Relaxed surfaces of Er5TlGa2 (I4/mcm)

Miller indices refer to the conventional cell with roughly a = 7.7 Å, c = 14.2 Å. A slab's termination, or an adsorbate's site, needn't be the most stable one. Unless it was free, the lattice is the bulk crystal's, which may come from another functional.

A (112) slab (30 Er, 12 Ga and 6 Tl atoms), relaxed in r2SCAN:
48
Lattice="8.8638 0 0 0 10.7907 0 0 0 28.1221" pbc="T T F"
Er 0.137 10.781 7.875
Er 1.933 2.858 8.547
Ga 7.927 2.565 8.645
Er 5.519 0.882 8.728
Er 5.66 4.506 8.731
Tl 2.732 10.704 9.594
Ga 7.249 9.413 9.677
Tl 2.944 5.474 9.813
Er 1.026 7.944 9.801
Ga 7.202 6.777 9.869
Er 4.552 8.122 10.049
Ga 6.405 2.7 10.9
Er 8.835 4.512 10.885
Er 0.014 0.961 10.999
Er 3.491 2.695 11.392
Er 5.659 5.41 11.975
Er 5.698 10.779 12.015
Er 7.785 8.087 12.455
Er 2.334 6.324 12.823
Er 2.361 9.875 12.763
Ga 4.792 8.108 13.011
Er 6.617 2.718 13.975
Tl 8.37 0.029 14.061
Ga 3.938 1.336 14.061
Er 1.258 2.718 14.147
Ga 3.938 4.052 14.061
Tl 8.37 5.359 14.061
Ga 3.083 8.108 15.111
Er 5.541 6.324 15.299
Er 5.514 9.875 15.359
Er 0.09 8.087 15.667
Er 2.216 5.41 16.147
Er 2.177 10.779 16.107
Er 4.384 2.695 16.73
Er 7.861 0.961 17.123
Ga 1.47 2.7 17.222
Er 7.904 4.512 17.237
Er 3.324 8.122 18.073
Tl 4.931 5.474 18.309
Ga 0.674 6.777 18.253
Er 6.849 7.944 18.322
Ga 0.626 9.413 18.445
Tl 5.143 10.704 18.528
Er 2.356 0.882 19.394
Er 2.215 4.506 19.391
Ga 8.812 2.565 19.477
Er 5.942 2.858 19.575
Er 7.739 10.781 20.247

A (102) slab (40 Er, 16 Ga and 8 Tl atoms), relaxed in r2SCAN:
64
Lattice="7.6302 0 0 0 20.7536 0 0 0 24.33" pbc="T T F"
Er 6.307 0.369 7.807
Ga 6.559 3.318 7.753
Er 1.323 10.746 7.807
Ga 1.072 13.694 7.753
Er 3.758 2.778 8.231
Er 5.327 5.914 8.19
Er 3.872 13.155 8.231
Er 2.303 16.291 8.19
Tl 0.038 8.003 8.347
Tl 7.592 18.38 8.347
Er 5.225 9.91 8.589
Er 2.405 20.286 8.589
Ga 0.923 2.075 8.889
Ga 6.707 12.451 8.889
Er 1.044 5.059 9.028
Er 6.586 15.436 9.028
Ga 4.7 0.725 10.201
Er 2.56 8.08 10.225
Ga 2.93 11.102 10.201
Er 5.07 18.457 10.225
Er 6.296 3.245 10.666
Er 1.334 13.622 10.666
Tl 3.757 5.207 10.793
Tl 3.873 15.584 10.793
Er 7.595 0.022 10.948
Er 0.035 10.399 10.948
Er 6.421 7.133 11.107
Er 1.209 17.51 11.107
Er 2.52 2.334 11.449
Er 5.11 12.711 11.449
Ga 4.822 9.675 11.507
Ga 2.808 20.052 11.507
Ga 1.007 8.273 12.823
Ga 6.624 18.65 12.823
Er 1.295 5.237 12.881
Er 6.335 15.614 12.881
Er 5.024 0.438 13.223
Er 2.606 10.815 13.223
Er 3.85 7.549 13.382
Er 3.78 17.926 13.382
Tl 0.058 2.364 13.537
Tl 7.572 12.741 13.537
Er 5.149 4.326 13.664
Er 2.481 14.703 13.664
Ga 6.745 6.846 14.129
Er 6.375 9.868 14.105
Ga 0.885 17.223 14.129
Er 1.255 20.245 14.105
Er 2.771 2.512 15.302
Er 4.859 12.889 15.302
Ga 2.892 5.497 15.441
Ga 4.738 15.874 15.441
Er 1.41 8.039 15.741
Er 6.22 18.415 15.741
Tl 3.854 9.945 15.983
Tl 3.777 20.322 15.983
Er 6.118 1.657 16.14
Er 0.057 4.794 16.099
Er 1.512 12.034 16.14
Er 7.573 15.171 16.099
Er 5.138 7.203 16.523
Er 2.492 17.579 16.523
Ga 4.887 4.254 16.577
Ga 2.744 14.631 16.577

A (312) slab (50 Er, 20 Ga and 10 Tl atoms), relaxed in r2SCAN:
80
Lattice="8.8638 0 0 -4.2726 20.2394 0 0 0 26.6914" pbc="T T F"
Tl -0.343 5.678 7.807
Er 4.54 0.535 8.048
Er 2.34 4.129 7.975
Ga -0.069 11.295 8.385
Er -1.018 8.561 8.633
Er 5.839 11.888 8.615
Er 2.389 7.392 8.679
Er 4.923 17.669 8.778
Ga 2.88 19.904 8.836
Ga -2.811 14.887 8.901
Er 7.707 2.615 8.986
Er 5.565 5.856 8.962
Ga 4.766 3.082 9.322
Tl 5.004 9.03 9.769
Er -0.096 13.925 9.788
Tl -1.502 19.238 9.93
Er 2.238 10.61 9.999
Er 1.311 17.746 10.019
Er 3.508 14.302 10.108
Ga 3.189 5.019 10.531
Er 2.357 2.036 10.783
Er 0.221 5.346 10.77
Ga 0.685 8.342 11.049
Er 5.7 0.799 11.092
Er -0.955 10.895 11.083
Ga -2.656 13.355 11.146
Er -2.105 16.377 11.321
Er 4.554 19.729 11.408
Ga 3.804 16.87 11.523
Er 5.55 4.113 12.122
Er 3.321 7.495 12.135
Tl -0.486 2.543 12.175
Er 6.826 7.754 12.214
Tl 1.764 12.72 12.244
Er 4.645 11.14 12.297
Ga 2.134 18.662 12.791
Er 1.344 15.766 12.908
Er -0.832 19.134 13.042
Ga 3.964 1.866 13.339
Er 2.296 4.367 13.346
Er 4.591 14.486 13.346
Ga 0.627 6.867 13.353
Er 1.15 9.839 13.65
Er -1.026 13.206 13.784
Ga -1.816 10.311 13.901
Tl -1.446 16.253 14.448
Er 4.537 17.833 14.394
Er 6.63 0.98 14.477
Tl 5.077 6.19 14.517
Er 1.27 1.238 14.557
Er -0.959 4.62 14.57
Ga 5.378 12.102 15.169
Er 4.628 9.243 15.283
Er 2.423 12.596 15.37
Ga 2.975 15.617 15.545
Ga 3.906 0.391 15.643
Er -1.109 7.934 15.6
Er 1.274 18.078 15.609
Er 4.37 3.387 15.922
Er 2.234 6.698 15.908
Ga 1.402 3.715 16.16
Er 5.674 14.67 16.584
Er -0.993 11.226 16.672
Er -1.92 18.362 16.693
Tl 1.82 9.735 16.761
Er 0.415 15.047 16.903
Tl 4.178 19.942 16.922
Ga -0.175 5.651 17.369
Er 7.89 2.877 17.73
Er 5.748 6.118 17.706
Ga 3.13 14.085 17.79
Ga 6.303 9.068 17.855
Er 4.259 11.303 17.913
Er 2.202 1.341 18.013
Er 5.61 0.172 18.058
Er 3.343 17.085 18.077
Ga 0.388 17.677 18.306
Er 0.051 8.198 18.644
Er 2.251 4.605 18.716
Tl 4.934 3.055 18.885

A (310) slab (50 Er, 20 Ga and 10 Tl atoms), relaxed in r2SCAN:
80
Lattice="13.9645 0 0 -6.8812 12.1514 0 0 0 26.1376" pbc="T T F"
Ga 12.01 1.139 7.742
Er 0.013 5.897 7.995
Er 1.958 9.235 7.995
Er 5.555 4.902 8.088
Er -3.531 7.611 8.09
Er -1.279 11.474 8.09
Er -4.85 10.967 8.152
Tl 3.698 1.824 8.331
Ga 2.87 6.467 8.28
Tl 7.319 8.034 8.331
Ga 8.145 3.392 8.356
Er 9.167 0.589 8.695
Er 11.088 3.884 8.695
Er 0.609 2 8.768
Ga -0.751 8.578 8.773
Er 5.643 10.636 8.768
Ga -2.754 9.745 9.984
Er 6.301 2.156 10.216
Er 2.874 4.228 10.203
Er 8.313 5.606 10.216
Er 4.821 7.567 10.203
Ga -6.367 11.852 10.612
Er 11.877 1.217 10.668
Ga 9.298 2.72 10.747
Tl -0.339 4.278 10.664
Er 1.399 7.325 10.668
Tl 3.194 10.339 10.664
Er 3.435 0.278 11.046
Er -2.059 6.933 11.019
Er 8.533 9.026 11.046
Er 0.036 10.527 11.019
Ga 5.599 4.876 11.156
Ga 3.501 6.1 12.472
Er 0.7 1.939 12.641
Er 5.741 10.587 12.641
Er 9.147 0.476 12.746
Er 11.176 3.958 12.746
Tl 5.945 0.616 13.069
Er 7.711 3.645 13.069
Tl 9.477 6.675 13.069
Ga -0.135 8.219 13.061
Er -2.712 9.721 13.069
Ga -5.289 11.223 13.077
Er 4.246 3.333 13.391
Er 6.275 6.815 13.391
Er 0.757 5.352 13.497
Er 2.799 8.856 13.497
Ga 11.921 1.191 13.666
Ga 9.823 2.414 14.981
Er 3.516 0.358 15.118
Er -1.977 7.012 15.091
Er 8.504 8.916 15.118
Er 0.007 10.417 15.091
Ga 6.124 4.571 15.39
Tl 1.796 3.013 15.473
Er 3.545 6.074 15.47
Ga 0.943 7.591 15.525
Tl 5.347 9.104 15.473
Er -6.823 12.118 15.469
Er 7.109 1.685 15.921
Er -1.417 3.063 15.934
Er 9.12 5.135 15.921
Er 3.72 11.875 15.934
Ga -2.67 9.697 16.153
Er 4.333 3.406 17.442
Er 0.848 5.291 17.37
Er 6.254 6.702 17.442
Er 2.897 8.806 17.37
Ga -4.673 10.864 17.365
Ga 7.276 3.899 17.781
Tl -2.241 5.467 17.807
Tl 1.222 11.408 17.807
Ga 12.552 0.824 17.858
Er 9.866 2.389 18.05
Er -4.145 7.968 18.048
Er -0.574 8.475 17.986
Er -1.893 11.832 18.048
Er 1.444 1.394 18.142
Er 6.582 10.208 18.142
Ga 3.412 6.152 18.395

A (215) slab (50 Er, 20 Ga and 10 Tl atoms), relaxed in r2SCAN with the first 28 atoms held:
80
Lattice="13.9645 0 0 -3.5417 13.5079 0 0 0 25.8835" pbc="T T F"
Er 13.249 0.561 11.011
Ga 1.564 9.03 11.167
Ga 4.169 12.407 11.167
Tl 3.855 3.49 11.439
Er 3.445 6.677 11.376
Er 6.931 11.177 11.367
Er 0.668 3.785 11.732
Er 11.88 5.919 11.981
Er 9.127 8.052 12.231
Tl 5.94 8.347 12.524
Er 2.864 0.66 12.595
Er 6.351 5.16 12.586
Ga 8.232 2.807 12.795
Ga 2.084 12.938 12.795
Er 10.511 11.276 12.951
Er 0 10.775 13.066
Er 3.454 10.274 13.182
Ga 9.274 5.236 13.338
Ga -2.084 8.612 13.337
Er 11.156 2.883 13.547
Er 0.677 7.382 13.537
Tl 8.025 13.203 13.609
Er 4.838 13.498 13.902
Er 5.626 2.124 14.152
Er 2.873 4.257 14.401
Tl -0.314 4.552 14.694
Er 0.097 1.365 14.757
Er 7.033 10.373 14.766
Er -3.48 13.49 7.924
Er 11.087 2.085 8.044
Tl 7.987 2.424 8.296
Er 1.574 8.171 8.348
Er 4.832 12.858 8.358
Er 2.126 4.878 8.547
Ga 4.208 6.923 8.535
Ga 6.697 10.567 8.511
Er -1.324 5.529 8.733
Ga -0.024 2.742 8.859
Er 5.524 4.353 8.893
Ga 7.86 12.833 8.917
Er 2.702 1.61 9.393
Tl 10.175 7.301 9.361
Er 9.527 10.365 9.398
Er 6.966 7.66 9.478
Er 4.231 9.688 9.681
Er 1.409 11.756 10.058
Tl -1.75 12.123 10.158
Er 9.094 4.491 10.346
Er -1.36 8.954 10.452
Ga 11.864 3.268 10.6
Ga 0.567 6.582 10.635
Er 6.38 1.586 10.82
Er 9.831 1.052 10.962
Ga -1.584 12.516 14.926
Ga 9.824 9.164 14.964
Er 7.658 6.98 15.182
Er 11.153 6.466 15.315
Er 4.21 7.456 15.299
Ga 2.984 1.429 15.501
Ga 5.673 4.753 15.547
Er 1.358 12.569 15.664
Er 8.404 3.482 15.777
Tl 1.715 9.44 15.785
Er -1.382 9.806 16.059
Er 9.738 11.847 16.448
Er 10.516 0.304 16.667
Tl 7.351 0.63 16.789
Er 1.073 6.487 16.754
Er 4.363 10.987 16.85
Ga 6.209 8.696 17.119
Er 11.927 3.638 17.192
Ga 3.619 5.08 17.195
Er 4.91 2.424 17.432
Er 1.412 3.099 17.495
Ga 13.284 1.095 17.596
Ga 7.263 10.935 17.636
Tl 9.473 5.575 17.791
Er 9.157 8.65 17.77
Er -1.584 13.312 17.764
Er 6.327 5.996 18.079

A (213) slab (40 Er, 16 Ga and 8 Tl atoms), relaxed in r2SCAN with the first 29 atoms held:
64
Lattice="8.8638 0 0 3.2841 16.7426 0 0 0 25.6261" pbc="T T F"
Er 8.827 0.015 11.132
Tl 2.79 4.669 11.089
Ga 6.4 1.787 11.434
Ga 7.222 5.972 11.433
Er 5.617 11.077 11.51
Er 9.917 7.325 11.595
Er 11.021 12.909 11.583
Er 8.864 15.648 11.778
Er 3.423 1.644 11.973
Er 8.827 3.477 12.047
Er 4.527 7.228 11.961
Ga 7.222 8.581 12.123
Ga 8.043 12.767 12.123
Er 5.617 14.539 12.425
Tl 2.79 9.885 12.468
Er 5.58 4.122 13.158
Tl 11.654 15.101 13.848
Er 8.827 10.447 13.891
Ga 6.4 12.219 14.193
Ga 7.222 16.404 14.192
Er 2.333 4.766 14.269
Er 7.737 6.599 14.342
Er 6.633 1.015 14.354
Er 5.58 9.338 14.537
Er 1.243 0.918 14.72
Er 3.423 12.076 14.732
Er 8.827 13.909 14.806
Ga 3.938 2.271 14.882
Ga 4.759 6.456 14.882
Er 3.474 16.737 7.894
Er 3.142 6.3 8.486
Tl 6.062 10.998 8.485
Ga 9.741 8.009 8.738
Er 8.811 5.273 8.796
Ga 10.435 12.394 8.796
Er 5.586 0.655 8.88
Er 2.136 2.622 8.998
Er 4.277 13.512 9.041
Er 6.636 7.938 9.243
Ga 10.512 14.942 9.231
Ga 8.044 2.358 9.26
Er 3.187 9.848 9.261
Er 7.782 13.55 9.263
Tl 6.052 16.218 9.546
Er 5.646 4.188 9.755
Er 8.801 10.42 10.158
Tl 8.417 3.569 15.191
Er 2.335 8.203 15.342
Er 5.667 14.523 16.157
Er 5.614 4.039 16.54
Tl 8.31 8.74 16.632
Ga 3.244 5.755 16.93
Er 4.573 0.205 17.042
Ga 4.007 10.074 16.953
Er 6.711 11.385 17.029
Er 11.301 15.079 17.049
Er 9.216 5.763 17.289
Er 5.518 7.617 17.438
Er 10.231 11.193 17.447
Er 2.404 2.933 17.451
Ga 4.005 12.54 17.527
Ga 1.484 0.201 17.571
Er 8.07 1.88 17.784
Tl 8.487 13.835 17.827

A (112) slab (30 Er, 12 Ga and 6 Tl atoms), relaxed in r2SCAN with the first 16 atoms held:
48
Lattice="8.8638 0 0 0 10.7907 0 0 0 27.6103" pbc="T T F"
Er 2.296 0 11.921
Er 2.296 5.395 11.921
Er 4.453 2.698 12.433
Er 7.912 0.907 12.83
Er 7.912 4.488 12.83
Ga 1.475 2.698 12.991
Er 3.349 8.093 13.872
Tl 5.085 0 14.061
Tl 5.085 5.395 14.061
Ga 0.654 6.744 14.061
Ga 0.654 9.442 14.061
Er 6.822 8.093 14.25
Ga 8.696 2.698 15.132
Er 2.259 0.907 15.292
Er 2.259 4.488 15.292
Er 5.718 2.698 15.69
Er 5.913 0.078 7.855
Er 5.913 5.317 7.855
Ga 4.835 8.093 8.483
Er 7.732 8.093 8.558
Er 2.365 6.338 8.681
Er 2.365 9.849 8.681
Tl 8.444 0.104 9.697
Ga 3.995 1.312 9.685
Ga 3.995 4.083 9.685
Tl 8.444 5.292 9.697
Er 1.344 2.698 9.997
Er 6.636 2.698 9.952
Ga 3.106 8.093 10.896
Er 5.55 6.339 10.983
Er 5.55 9.847 10.983
Er 0.193 8.093 11.443
Er 7.816 0.004 16.185
Er 7.816 5.391 16.185
Er 1.165 8.093 16.747
Er 4.617 6.299 17.258
Ga 7.079 8.093 17.251
Er 4.617 9.887 17.258
Er 0.134 2.698 18.071
Ga 6.306 1.4 18.322
Ga 6.306 3.996 18.322
Tl 1.777 0.046 18.37
Er 3.633 2.698 18.434
Tl 1.777 5.35 18.37
Er 7.919 6.276 19.432
Er 7.919 9.911 19.432
Ga 5.639 8.093 19.473
Er 2.754 8.093 19.643

A (001) slab (20 Er, 8 Ga and 4 Tl atoms), relaxed in r2SCAN with the first 16 atoms held:
32
Lattice="7.6302 0 0 0 7.6302 0 0 0 27.852" pbc="T T F"
Er 0 0 11.156
Ga 2.861 0.954 11.156
Ga 6.676 2.861 11.156
Er 3.815 3.815 11.156
Ga 0.954 4.769 11.156
Ga 4.769 6.676 11.156
Er 5.081 1.266 13.179
Er 1.266 2.549 13.179
Er 6.364 5.081 13.179
Er 2.549 6.364 13.179
Tl 0 0 14.673
Tl 3.815 3.815 14.673
Er 2.549 1.266 16.166
Er 6.364 2.549 16.166
Er 1.266 5.081 16.166
Er 5.081 6.364 16.166
Tl 0 0 7.831
Tl 3.815 3.815 7.831
Er 5.144 1.329 9.113
Er 1.329 2.486 9.113
Er 6.301 5.144 9.113
Er 2.486 6.301 9.113
Er 0 0 18.113
Er 3.815 3.815 18.113
Ga 4.762 0.947 18.207
Ga 0.947 2.869 18.207
Ga 6.684 4.762 18.207
Ga 2.869 6.684 18.207
Er 2.476 1.339 20.113
Er 6.291 2.476 20.113
Er 1.339 5.154 20.113
Er 5.154 6.291 20.113
